Relaxed structures: Fm-3m Mg2Ge(111) on Fd-3m Si(110)

5 cells of Mg2Ge(111) on 4 of Si(110), with [1-21] along [1-10]; the film is strained by −1.1% and −3.1% in the plane and +1.2% along its normal. The learned potential PET-MAD placed the film on the substrate, for up to three pairs of terminations. DFT then relaxed up to 6 Å on each side of the interface, with the rest of the substrate held and the rest of the film rigid, and the same atoms of each slab alone.

The interface (35 Ge, 8 H, 70 Mg and 96 Si atoms), relaxed in r2SCAN+rVV10:
209
Lattice="-7.6806 0 0 -3.8403 -10.862 0 0 0 64" pbc="T T F"
H -7.673 -8.639 7.728
H -3.832 -8.639 7.728
H -9.589 -6.282 7.728
H -5.749 -6.282 7.728
H -7.673 -3.208 7.728
H -3.832 -3.208 7.728
H -5.749 -0.851 7.728
H -1.909 -0.851 7.728
Si -9.593 -10.842 8.944
Si -5.753 -10.842 8.944
Si -7.672 -9.507 8.945
Si -3.832 -9.507 8.945
Si -5.753 -5.411 8.944
Si -1.913 -5.411 8.944
Si -7.672 -4.076 8.945
Si -3.832 -4.076 8.945
Si -7.675 -8.139 10.844
Si -3.834 -8.139 10.844
Si -9.594 -6.785 10.843
Si -5.754 -6.785 10.843
Si -7.675 -2.708 10.844
Si -3.835 -2.708 10.844
Si -5.754 -1.354 10.843
Si -1.913 -1.354 10.843
Si -9.598 -10.858 12.758
Si -5.758 -10.858 12.758
Si -7.677 -9.503 12.757
Si -3.836 -9.503 12.757
Si -9.598 -5.427 12.758
Si -5.758 -5.427 12.758
Si -7.677 -4.072 12.757
Si -3.836 -4.072 12.757
Si -7.681 -8.146 14.671
Si -3.84 -8.146 14.671
Si -9.601 -6.789 14.671
Si -5.76 -6.789 14.671
Si -7.681 -2.716 14.671
Si -3.84 -2.716 14.671
Si -5.76 -1.358 14.671
Si -1.92 -1.358 14.671
Si -7.681 -9.504 16.591
Si -3.84 -9.504 16.591
Si -5.76 -5.431 16.591
Si -1.92 -5.431 16.591
Si -7.681 -4.073 16.591
Si -3.84 -4.073 16.591
Si -5.76 0 16.591
Si -1.92 0 16.591
Si -7.681 -8.146 18.512
Si -3.84 -8.146 18.512
Si -9.601 -6.789 18.512
Si -5.76 -6.789 18.512
Si -7.681 -2.716 18.512
Si -3.84 -2.716 18.512
Si -5.76 -1.358 18.512
Si -1.92 -1.358 18.512
Si -7.681 -9.504 20.432
Si -3.84 -9.504 20.432
Si -5.76 -5.431 20.432
Si -1.92 -5.431 20.432
Si -7.681 -4.073 20.432
Si -3.84 -4.073 20.432
Si -5.76 0 20.432
Si -1.92 0 20.432
Si -7.681 -8.146 22.352
Si -3.84 -8.146 22.352
Si -9.601 -6.789 22.352
Si -5.76 -6.789 22.352
Si -7.681 -2.716 22.352
Si -3.84 -2.716 22.352
Si -5.76 -1.358 22.352
Si -1.92 -1.358 22.352
Si -7.681 -9.504 24.272
Si -3.84 -9.504 24.272
Si -5.76 -5.431 24.272
Si -1.92 -5.431 24.272
Si -7.681 -4.073 24.272
Si -3.84 -4.073 24.272
Si -5.76 0 24.272
Si -1.92 0 24.272
Si -7.688 -8.151 26.204
Si -9.629 -6.817 26.174
Si -5.749 -6.804 26.183
Si -7.699 -2.693 26.163
Si -3.843 -2.69 26.231
Si -5.775 -1.35 26.19
Si -1.924 -1.326 26.198
Si -3.85 -8.199 26.274
Si -5.769 -5.365 28.036
Si -1.946 -5.416 28.046
Si -7.717 -4.068 28.044
Si -7.702 -9.532 28.115
Si -5.77 -0.031 28.147
Si -3.846 -4.03 28.19
Si -1.946 -0.028 28.163
Si -3.849 -9.516 28.299
Si -7.729 -8.074 29.925
Si -5.835 -6.78 29.852
Si -5.794 -1.552 29.915
Si -9.569 -6.61 30.034
Si -7.738 -2.813 30.019
Si -1.905 -1.368 30.088
Si -3.834 -7.958 30.192
Si -3.795 -2.774 30.265
Mg -8.886 -4.402 31.814
Mg -5.351 -10.537 32.107
Mg -5.404 -5.994 32.246
Mg -8.881 -8.329 32.275
Mg -5.295 -1.599 32.466
Ge -3.865 -3.879 32.712
Ge -3.933 -8.295 32.846
Ge -7.804 -1.747 33.252
Ge -7.761 -10.46 33.367
Ge -7.754 -6.153 33.438
Mg -2.647 -6.078 33.936
Mg -2.62 -1.827 34.049
Mg -10.37 -10.378 34.094
Mg -6.427 -8.311 34.115
Mg -6.565 -3.909 34.1
Mg -7.781 -10.451 36
Mg -3.937 -8.242 36.002
Mg -7.78 -6.096 36.019
Mg -3.954 -3.889 35.982
Mg -7.775 -1.736 35.968
Ge -2.686 -6.068 36.847
Ge -10.35 -10.407 36.913
Ge -6.471 -8.266 36.93
Ge -6.475 -3.902 36.918
Ge -2.652 -1.761 36.912
Mg -5.21 -10.426 37.846
Mg -9.05 -8.253 37.846
Mg -5.21 -6.081 37.846
Mg -9.05 -3.909 37.846
Mg -5.21 -1.736 37.846
Mg -10.341 -10.426 39.681
Mg -6.5 -8.253 39.681
Mg -2.66 -6.081 39.681
Mg -6.5 -3.909 39.681
Mg -2.66 -1.736 39.681
Ge -5.215 -10.426 40.616
Ge -9.055 -8.254 40.616
Ge -5.215 -6.081 40.616
Ge -9.055 -3.909 40.616
Ge -5.215 -1.736 40.616
Mg -7.77 -10.426 41.551
Mg -3.93 -8.253 41.551
Mg -7.77 -6.081 41.551
Mg -3.93 -3.909 41.551
Mg -7.77 -1.736 41.551
Mg -5.22 -10.426 43.385
Mg -9.061 -8.253 43.385
Mg -5.22 -6.081 43.385
Mg -9.061 -3.909 43.385
Mg -5.22 -1.736 43.385
Ge -7.775 -10.426 44.321
Ge -3.935 -8.254 44.321
Ge -7.775 -6.081 44.321
Ge -3.935 -3.909 44.321
Ge -7.775 -1.736 44.321
Mg -10.33 -10.426 45.255
Mg -6.49 -8.253 45.255
Mg -2.65 -6.081 45.255
Mg -6.49 -3.909 45.255
Mg -2.65 -1.736 45.255
Mg -7.781 -10.426 47.09
Mg -3.94 -8.253 47.09
Mg -7.781 -6.081 47.09
Mg -3.94 -3.909 47.09
Mg -7.781 -1.736 47.09
Ge -10.335 -10.426 48.026
Ge -6.495 -8.254 48.026
Ge -2.655 -6.081 48.026
Ge -6.495 -3.909 48.026
Ge -2.655 -1.736 48.026
Mg -5.21 -10.426 48.961
Mg -9.05 -8.253 48.961
Mg -5.21 -6.081 48.961
Mg -9.05 -3.909 48.961
Mg -5.21 -1.736 48.961
Mg -10.341 -10.426 50.795
Mg -6.5 -8.253 50.795
Mg -2.66 -6.081 50.795
Mg -6.5 -3.909 50.795
Mg -2.66 -1.736 50.795
Ge -5.213 -10.426 51.713
Ge -9.053 -8.254 51.713
Ge -5.213 -6.081 51.713
Ge -9.053 -3.909 51.713
Ge -5.213 -1.737 51.713
Mg -7.767 -10.427 52.67
Mg -3.926 -8.254 52.67
Mg -7.767 -6.082 52.67
Mg -3.926 -3.909 52.67
Mg -7.767 -1.737 52.67
Mg -5.22 -10.427 54.472
Mg -9.06 -8.255 54.472
Mg -5.22 -6.082 54.472
Mg -9.06 -3.91 54.472
Mg -5.22 -1.737 54.472
Ge -7.779 -10.428 55.482
Ge -3.939 -8.255 55.482
Ge -7.779 -6.083 55.482
Ge -3.939 -3.911 55.482
Ge -7.779 -1.738 55.482
Mg -10.333 -10.426 56.239
Mg -6.493 -8.254 56.239
Mg -2.653 -6.081 56.239
Mg -6.493 -3.909 56.239
Mg -2.653 -1.737 56.239

The strained slab of Fm-3m Mg2Ge(111) alone (35 Ge and 70 Mg atoms), relaxed in r2SCAN+rVV10:
105
Lattice="-7.6806 0 0 -3.8403 -10.862 0 0 0 38.4" pbc="T T F"
Mg -5.244 -10.399 7.297
Mg -9.084 -8.227 7.297
Mg -5.244 -6.054 7.297
Mg -1.403 -3.882 7.297
Mg -5.244 -1.709 7.297
Ge -7.799 -10.399 8.034
Ge -3.959 -8.226 8.034
Ge -7.8 -6.054 8.034
Ge -3.959 -3.881 8.034
Ge -7.8 -1.709 8.034
Mg -10.36 -10.399 9.036
Mg -6.52 -8.226 9.036
Mg -2.68 -6.053 9.036
Mg -6.52 -3.881 9.036
Mg -2.68 -1.709 9.036
Mg -7.812 -10.398 10.848
Mg -3.972 -8.225 10.848
Mg -7.812 -6.053 10.848
Mg -3.972 -3.88 10.848
Mg -7.812 -1.708 10.848
Ge -10.367 -10.397 11.796
Ge -6.527 -8.225 11.796
Ge -2.686 -6.052 11.796
Ge -6.527 -3.88 11.796
Ge -2.686 -1.708 11.796
Mg -5.24 -10.397 12.726
Mg -9.08 -8.224 12.726
Mg -5.24 -6.052 12.726
Mg -1.4 -3.88 12.726
Mg -5.24 -1.707 12.726
Mg -10.371 -10.397 14.561
Mg -6.531 -8.224 14.561
Mg -2.69 -6.052 14.561
Mg -6.531 -3.88 14.561
Mg -2.69 -1.707 14.561
Ge -5.245 -10.397 15.497
Ge -9.085 -8.225 15.497
Ge -5.245 -6.052 15.497
Ge -1.404 -3.88 15.497
Ge -5.245 -1.707 15.497
Mg -7.8 -10.397 16.431
Mg -3.96 -8.224 16.431
Mg -7.8 -6.052 16.431
Mg -3.96 -3.88 16.431
Mg -7.8 -1.707 16.431
Mg -5.25 -10.397 18.266
Mg -9.091 -8.224 18.266
Mg -5.25 -6.052 18.266
Mg -1.41 -3.88 18.266
Mg -5.25 -1.707 18.266
Ge -7.805 -10.397 19.202
Ge -3.965 -8.225 19.202
Ge -7.805 -6.052 19.202
Ge -3.965 -3.88 19.202
Ge -7.805 -1.707 19.202
Mg -10.36 -10.397 20.136
Mg -6.52 -8.224 20.136
Mg -2.68 -6.052 20.136
Mg -6.52 -3.88 20.136
Mg -2.68 -1.707 20.136
Mg -7.811 -10.397 21.971
Mg -3.97 -8.224 21.971
Mg -7.811 -6.052 21.971
Mg -3.97 -3.88 21.971
Mg -7.811 -1.707 21.971
Ge -10.365 -10.397 22.907
Ge -6.525 -8.225 22.907
Ge -2.685 -6.052 22.907
Ge -6.525 -3.88 22.907
Ge -2.685 -1.707 22.907
Mg -5.24 -10.397 23.841
Mg -9.08 -8.224 23.841
Mg -5.24 -6.052 23.841
Mg -1.4 -3.88 23.841
Mg -5.24 -1.707 23.841
Mg -10.371 -10.397 25.676
Mg -6.531 -8.224 25.676
Mg -2.69 -6.052 25.676
Mg -6.531 -3.88 25.676
Mg -2.69 -1.707 25.676
Ge -5.243 -10.397 26.594
Ge -9.083 -8.225 26.594
Ge -5.243 -6.052 26.594
Ge -1.403 -3.88 26.594
Ge -5.243 -1.708 26.594
Mg -7.797 -10.398 27.55
Mg -3.957 -8.225 27.55
Mg -7.797 -6.053 27.55
Mg -3.957 -3.88 27.55
Mg -7.797 -1.708 27.55
Mg -5.25 -10.398 29.353
Mg -9.09 -8.226 29.353
Mg -5.25 -6.053 29.353
Mg -1.409 -3.881 29.353
Mg -5.25 -1.708 29.353
Ge -7.809 -10.399 30.363
Ge -3.969 -8.226 30.363
Ge -7.809 -6.054 30.363
Ge -3.969 -3.882 30.363
Ge -7.809 -1.709 30.363
Mg -10.363 -10.397 31.119
Mg -6.523 -8.225 31.119
Mg -2.683 -6.052 31.119
Mg -6.523 -3.88 31.119
Mg -2.683 -1.708 31.119
